Relaxed structures from a DFT study of atomic Ru adsorbed on Ru(0001) precovered with 5.9 CO per nm²

They can include metastable forms and reference structures, such as a clean host or a free molecule. Learned potentials proposed many of the starting structures, and made any amorphous part.

A slab (C6O6Ru65), relaxed in rev-vdW-DF2 with the first 32 atoms held:
77
Lattice="10.8425 0 0 -5.4212 9.3898 0 0 0 22.5" pbc="T T F"
Ru 0 1.565 6
Ru 2.711 1.565 6
Ru 5.421 1.565 6
Ru 8.132 1.565 6
Ru -1.355 3.912 6
Ru 1.355 3.912 6
Ru 4.066 3.912 6
Ru 6.777 3.912 6
Ru -2.711 6.26 6
Ru 0 6.26 6
Ru 2.711 6.26 6
Ru 5.421 6.26 6
Ru -4.066 8.607 6
Ru -1.355 8.607 6
Ru 1.355 8.607 6
Ru 4.066 8.607 6
Ru 1.355 0.783 8.138
Ru 4.066 0.783 8.138
Ru 6.777 0.783 8.138
Ru 9.487 0.783 8.138
Ru 0 3.13 8.138
Ru 2.711 3.13 8.138
Ru 5.421 3.13 8.138
Ru 8.132 3.13 8.138
Ru -1.355 5.477 8.138
Ru 1.355 5.477 8.138
Ru 4.066 5.477 8.138
Ru 6.777 5.477 8.138
Ru -2.711 7.825 8.138
Ru 0 7.825 8.138
Ru 2.711 7.825 8.138
Ru 5.421 7.825 8.138
Ru 0.002 1.553 10.245
Ru 5.421 1.572 10.245
Ru 2.707 1.539 10.255
Ru 8.155 1.571 10.257
Ru -1.367 3.931 10.26
Ru 1.378 3.909 10.257
Ru 4.066 3.911 10.285
Ru 6.787 3.905 10.268
Ru 0.001 6.246 10.286
Ru -2.702 6.262 10.26
Ru 2.725 6.251 10.286
Ru 5.428 6.26 10.254
Ru -4.063 8.608 10.256
Ru -1.339 8.608 10.251
Ru 1.362 8.595 10.261
Ru 4.059 8.618 10.257
Ru 9.52 0.786 12.317
Ru 5.435 3.123 12.316
Ru 8.134 3.118 12.317
Ru -1.337 5.495 12.323
Ru 1.375 5.49 12.331
Ru 4.058 5.477 12.331
Ru 0.022 7.811 12.324
Ru 2.699 7.807 12.315
Ru 4.204 0.723 12.353
Ru 1.254 0.755 12.372
Ru 6.784 0.79 12.443
Ru -0.04 3.154 12.426
Ru 2.719 3.193 12.445
Ru 6.783 5.429 12.439
Ru 5.379 7.841 12.436
Ru -2.672 7.83 12.483
Ru 2.801 1.225 14.163
C 6.897 0.812 14.333
C -0.318 3.224 14.3
C 6.788 5.059 14.298
C 5.135 7.895 14.314
C 2.913 3.23 14.447
C -2.455 7.898 14.36
O -0.482 3.258 15.446
O 3.035 3.868 15.438
O 6.792 4.851 15.437
O 6.944 0.829 15.49
O -2.327 7.861 15.521
O 5.011 7.931 15.464

A slab (C6O6Ru65), relaxed in rev-vdW-DF2 with the first 32 atoms held:
77
Lattice="10.8425 0 0 -5.4212 9.3898 0 0 0 22.5" pbc="T T F"
Ru 0 1.565 6
Ru 2.711 1.565 6
Ru 5.421 1.565 6
Ru 8.132 1.565 6
Ru -1.355 3.912 6
Ru 1.355 3.912 6
Ru 4.066 3.912 6
Ru 6.777 3.912 6
Ru -2.711 6.26 6
Ru 0 6.26 6
Ru 2.711 6.26 6
Ru 5.421 6.26 6
Ru -4.066 8.607 6
Ru -1.355 8.607 6
Ru 1.355 8.607 6
Ru 4.066 8.607 6
Ru 1.355 0.783 8.138
Ru 4.066 0.783 8.138
Ru 6.777 0.783 8.138
Ru 9.487 0.783 8.138
Ru 0 3.13 8.138
Ru 2.711 3.13 8.138
Ru 5.421 3.13 8.138
Ru 8.132 3.13 8.138
Ru -1.355 5.477 8.138
Ru 1.355 5.477 8.138
Ru 4.066 5.477 8.138
Ru 6.777 5.477 8.138
Ru -2.711 7.825 8.138
Ru 0 7.825 8.138
Ru 2.711 7.825 8.138
Ru 5.421 7.825 8.138
Ru 8.124 1.574 10.24
Ru -2.714 6.254 10.25
Ru 0.004 6.268 10.246
Ru -1.339 8.598 10.248
Ru 4.077 8.59 10.243
Ru 2.72 1.55 10.261
Ru 0.027 1.573 10.254
Ru 5.417 1.552 10.258
Ru -1.352 3.891 10.261
Ru 1.353 3.916 10.264
Ru 4.067 3.908 10.255
Ru 6.787 3.916 10.259
Ru 2.698 6.25 10.26
Ru 5.436 6.258 10.258
Ru -4.077 8.61 10.264
Ru 1.364 8.607 10.311
Ru 1.349 0.776 12.311
Ru 4.065 0.766 12.321
Ru -0.007 3.127 12.313
Ru 8.116 3.105 12.316
Ru 1.341 5.476 12.324
Ru 6.767 5.463 12.314
Ru 5.392 7.825 12.316
Ru 6.786 0.894 12.38
Ru 2.678 3.109 12.441
Ru 5.449 3.109 12.444
Ru 4.06 5.514 12.446
Ru -0.154 7.73 12.401
Ru -2.737 7.833 12.447
Ru 2.8 7.778 12.374
Ru 9.521 0.804 12.453
Ru -1.36 5.447 12.453
Ru 1.278 8.569 14.038
C 9.695 0.895 14.332
C 2.351 2.961 14.3
C 5.615 3.012 14.326
C -1.354 5.162 14.321
C 4.074 5.737 14.326
C -3.036 7.987 14.308
O 2.169 2.88 15.441
O 9.803 0.952 15.485
O 5.71 2.943 15.478
O -1.348 5.015 15.471
O 4.072 5.873 15.476
O -3.19 8.069 15.454

A slab (C6O6Ru65), relaxed in rev-vdW-DF2 with the first 32 atoms held:
77
Lattice="10.8425 0 0 -5.4212 9.3898 0 0 0 22.5" pbc="T T F"
Ru 0 1.565 6
Ru 2.711 1.565 6
Ru 5.421 1.565 6
Ru 8.132 1.565 6
Ru -1.355 3.912 6
Ru 1.355 3.912 6
Ru 4.066 3.912 6
Ru 6.777 3.912 6
Ru -2.711 6.26 6
Ru 0 6.26 6
Ru 2.711 6.26 6
Ru 5.421 6.26 6
Ru -4.066 8.607 6
Ru -1.355 8.607 6
Ru 1.355 8.607 6
Ru 4.066 8.607 6
Ru 1.355 0.783 8.138
Ru 4.066 0.783 8.138
Ru 6.777 0.783 8.138
Ru 9.487 0.783 8.138
Ru 0 3.13 8.138
Ru 2.711 3.13 8.138
Ru 5.421 3.13 8.138
Ru 8.132 3.13 8.138
Ru -1.355 5.477 8.138
Ru 1.355 5.477 8.138
Ru 4.066 5.477 8.138
Ru 6.777 5.477 8.138
Ru -2.711 7.825 8.138
Ru 0 7.825 8.138
Ru 2.711 7.825 8.138
Ru 5.421 7.825 8.138
Ru -0.008 1.559 10.248
Ru 5.423 6.253 10.247
Ru 1.365 8.614 10.249
Ru 5.418 1.548 10.253
Ru 2.72 1.573 10.257
Ru 8.138 1.576 10.307
Ru -1.367 3.911 10.258
Ru 1.384 3.912 10.256
Ru 4.064 3.915 10.253
Ru 6.786 3.904 10.252
Ru 0.004 6.238 10.254
Ru -2.696 6.258 10.258
Ru 2.7 6.255 10.268
Ru -4.068 8.591 10.258
Ru -1.365 8.616 10.252
Ru 4.075 8.598 10.27
Ru 4.077 0.761 12.318
Ru 2.703 3.122 12.318
Ru -1.372 5.47 12.315
Ru 1.343 5.48 12.315
Ru -2.698 7.817 12.305
Ru 2.707 7.843 12.32
Ru 5.398 7.847 12.322
Ru 6.646 0.692 12.396
Ru 9.603 0.694 12.398
Ru 1.361 0.757 12.444
Ru 5.386 3.107 12.422
Ru 0.024 3.167 12.44
Ru 8.136 3.261 12.408
Ru 4.018 5.505 12.433
Ru 6.811 5.493 12.437
Ru -0.009 7.817 12.462
Ru 8.13 1.523 14.034
C 1.59 0.557 14.313
C 5.174 2.945 14.297
C 0.086 3.427 14.314
C 6.919 5.747 14.31
C 3.621 5.755 14.27
C -0.085 7.69 14.346
O 5.038 2.865 15.446
O 3.406 5.889 15.401
O 1.709 0.441 15.459
O 0.134 3.581 15.463
O 6.98 5.881 15.458
O -0.123 7.624 15.501

A slab (C6O6Ru65), relaxed in rev-vdW-DF2 with the first 32 atoms held:
77
Lattice="10.8425 0 0 -5.4212 9.3898 0 0 0 22.5" pbc="T T F"
Ru 0 1.565 6
Ru 2.711 1.565 6
Ru 5.421 1.565 6
Ru 8.132 1.565 6
Ru -1.355 3.912 6
Ru 1.355 3.912 6
Ru 4.066 3.912 6
Ru 6.777 3.912 6
Ru -2.711 6.26 6
Ru 0 6.26 6
Ru 2.711 6.26 6
Ru 5.421 6.26 6
Ru -4.066 8.607 6
Ru -1.355 8.607 6
Ru 1.355 8.607 6
Ru 4.066 8.607 6
Ru 1.355 0.783 8.138
Ru 4.066 0.783 8.138
Ru 6.777 0.783 8.138
Ru 9.487 0.783 8.138
Ru 0 3.13 8.138
Ru 2.711 3.13 8.138
Ru 5.421 3.13 8.138
Ru 8.132 3.13 8.138
Ru -1.355 5.477 8.138
Ru 1.355 5.477 8.138
Ru 4.066 5.477 8.138
Ru 6.777 5.477 8.138
Ru -2.711 7.825 8.138
Ru 0 7.825 8.138
Ru 2.711 7.825 8.138
Ru 5.421 7.825 8.138
Ru 5.424 1.577 10.237
Ru 8.154 1.57 10.249
Ru 1.363 8.591 10.25
Ru 2.709 1.542 10.261
Ru 0.001 1.556 10.25
Ru -1.359 3.931 10.259
Ru 1.381 3.903 10.265
Ru 4.054 3.908 10.292
Ru 6.788 3.906 10.285
Ru -2.712 6.257 10.271
Ru -0.003 6.254 10.257
Ru 2.729 6.259 10.252
Ru 5.436 6.25 10.267
Ru -4.062 8.615 10.258
Ru -1.336 8.604 10.256
Ru 4.06 8.616 10.262
Ru 4.201 0.719 12.35
Ru 9.517 0.772 12.316
Ru 5.452 3.157 12.32
Ru 8.124 3.152 12.321
Ru -1.374 5.478 12.318
Ru 4.076 5.467 12.328
Ru 6.782 5.452 12.327
Ru 0.011 7.837 12.315
Ru 2.713 7.833 12.304
Ru 1.255 0.747 12.376
Ru 6.784 0.791 12.444
Ru -0.042 3.132 12.417
Ru 1.371 5.504 12.43
Ru 5.387 7.824 12.446
Ru 2.73 3.172 12.466
Ru -2.684 7.809 12.496
Ru 2.808 1.175 14.167
C 6.893 0.776 14.333
C -0.292 3.059 14.295
C 1.239 5.935 14.274
C 5.146 7.809 14.324
C -2.479 7.66 14.368
C 3.011 3.164 14.46
O -0.428 3.013 15.444
O 1.15 6.185 15.402
O 6.941 0.759 15.49
O 3.222 3.769 15.457
O -2.347 7.49 15.513
O 5.011 7.811 15.474

A slab (C6O6Ru65), relaxed in rev-vdW-DF2 with the first 32 atoms held:
77
Lattice="10.8425 0 0 -5.4212 9.3898 0 0 0 22.5" pbc="T T F"
Ru 0 1.565 6
Ru 2.711 1.565 6
Ru 5.421 1.565 6
Ru 8.132 1.565 6
Ru -1.355 3.912 6
Ru 1.355 3.912 6
Ru 4.066 3.912 6
Ru 6.777 3.912 6
Ru -2.711 6.26 6
Ru 0 6.26 6
Ru 2.711 6.26 6
Ru 5.421 6.26 6
Ru -4.066 8.607 6
Ru -1.355 8.607 6
Ru 1.355 8.607 6
Ru 4.066 8.607 6
Ru 1.355 0.783 8.138
Ru 4.066 0.783 8.138
Ru 6.777 0.783 8.138
Ru 9.487 0.783 8.138
Ru 0 3.13 8.138
Ru 2.711 3.13 8.138
Ru 5.421 3.13 8.138
Ru 8.132 3.13 8.138
Ru -1.355 5.477 8.138
Ru 1.355 5.477 8.138
Ru 4.066 5.477 8.138
Ru 6.777 5.477 8.138
Ru -2.711 7.825 8.138
Ru 0 7.825 8.138
Ru 2.711 7.825 8.138
Ru 5.421 7.825 8.138
Ru 8.148 1.571 10.248
Ru 5.432 6.243 10.248
Ru -0.01 6.257 10.249
Ru -4.062 8.616 10.246
Ru 0 1.548 10.259
Ru 2.718 1.562 10.309
Ru 5.413 1.557 10.252
Ru -1.351 3.923 10.263
Ru 1.371 3.902 10.251
Ru 4.059 3.917 10.257
Ru 6.797 3.906 10.263
Ru -2.714 6.245 10.265
Ru 2.727 6.258 10.255
Ru -1.338 8.608 10.261
Ru 1.357 8.592 10.255
Ru 4.062 8.614 10.256
Ru 9.505 0.761 12.318
Ru 8.132 3.151 12.317
Ru -1.373 5.462 12.316
Ru 4.048 5.471 12.316
Ru 6.798 5.465 12.318
Ru 0.006 7.841 12.318
Ru 2.716 7.819 12.301
Ru 1.227 0.704 12.401
Ru 4.195 0.706 12.403
Ru 6.787 0.756 12.445
Ru -0.034 3.12 12.433
Ru 5.44 3.166 12.436
Ru 2.718 3.28 12.406
Ru -2.69 7.789 12.437
Ru 1.374 5.495 12.451
Ru 5.398 7.825 12.452
Ru 2.713 1.561 14.026
C 7.038 0.54 14.309
C -0.354 3.022 14.297
C 5.52 3.402 14.312
C 1.386 5.757 14.324
C -2.441 7.572 14.3
C 5.155 7.742 14.326
O -0.553 2.97 15.439
O -2.297 7.429 15.442
O 7.168 0.412 15.453
O 5.583 3.543 15.462
O 1.401 5.893 15.474
O 5.022 7.706 15.476

A slab (C6O6Ru64), relaxed in rev-vdW-DF2 with the first 32 atoms held:
76
Lattice="10.8425 0 0 -5.4212 9.3898 0 0 0 22.5" pbc="T T F"
Ru 0 1.565 6
Ru 2.711 1.565 6
Ru 5.421 1.565 6
Ru 8.132 1.565 6
Ru -1.355 3.912 6
Ru 1.355 3.912 6
Ru 4.066 3.912 6
Ru 6.777 3.912 6
Ru -2.711 6.26 6
Ru 0 6.26 6
Ru 2.711 6.26 6
Ru 5.421 6.26 6
Ru -4.066 8.607 6
Ru -1.355 8.607 6
Ru 1.355 8.607 6
Ru 4.066 8.607 6
Ru 1.355 0.783 8.138
Ru 4.066 0.783 8.138
Ru 6.777 0.783 8.138
Ru 9.487 0.783 8.138
Ru 0 3.13 8.138
Ru 2.711 3.13 8.138
Ru 5.421 3.13 8.138
Ru 8.132 3.13 8.138
Ru -1.355 5.477 8.138
Ru 1.355 5.477 8.138
Ru 4.066 5.477 8.138
Ru 6.777 5.477 8.138
Ru -2.711 7.825 8.138
Ru 0 7.825 8.138
Ru 2.711 7.825 8.138
Ru 5.421 7.825 8.138
Ru 4.073 8.585 10.249
Ru 2.72 1.549 10.253
Ru 0.019 1.568 10.255
Ru 5.419 1.554 10.269
Ru 8.12 1.569 10.251
Ru -1.35 3.89 10.264
Ru 1.354 3.92 10.255
Ru 4.068 3.908 10.254
Ru 6.79 3.92 10.267
Ru -2.711 6.254 10.258
Ru 0.006 6.263 10.263
Ru 2.704 6.25 10.269
Ru 5.44 6.255 10.265
Ru -4.075 8.612 10.266
Ru -1.343 8.597 10.263
Ru 1.373 8.611 10.288
Ru 1.346 0.781 12.312
Ru 4.08 0.768 12.321
Ru 6.768 0.756 12.32
Ru 0.001 3.122 12.313
Ru 8.142 3.122 12.317
Ru 1.351 5.491 12.32
Ru 6.779 5.477 12.328
Ru 0.023 7.834 12.325
Ru 2.689 7.826 12.322
Ru 5.427 7.833 12.315
Ru 9.486 0.779 12.447
Ru 2.685 3.109 12.439
Ru 5.455 3.116 12.433
Ru -1.347 5.445 12.438
Ru 4.073 5.507 12.436
Ru -2.73 7.844 12.438
C 9.496 0.805 14.339
C 2.465 2.988 14.317
C 5.734 2.991 14.304
C -1.265 5.271 14.322
C 4.079 5.816 14.306
C -2.881 8.05 14.315
O 5.892 2.925 15.448
O 9.51 0.823 15.496
O 2.348 2.921 15.466
O -1.218 5.17 15.474
O 4.087 5.99 15.45
O -2.968 8.169 15.463
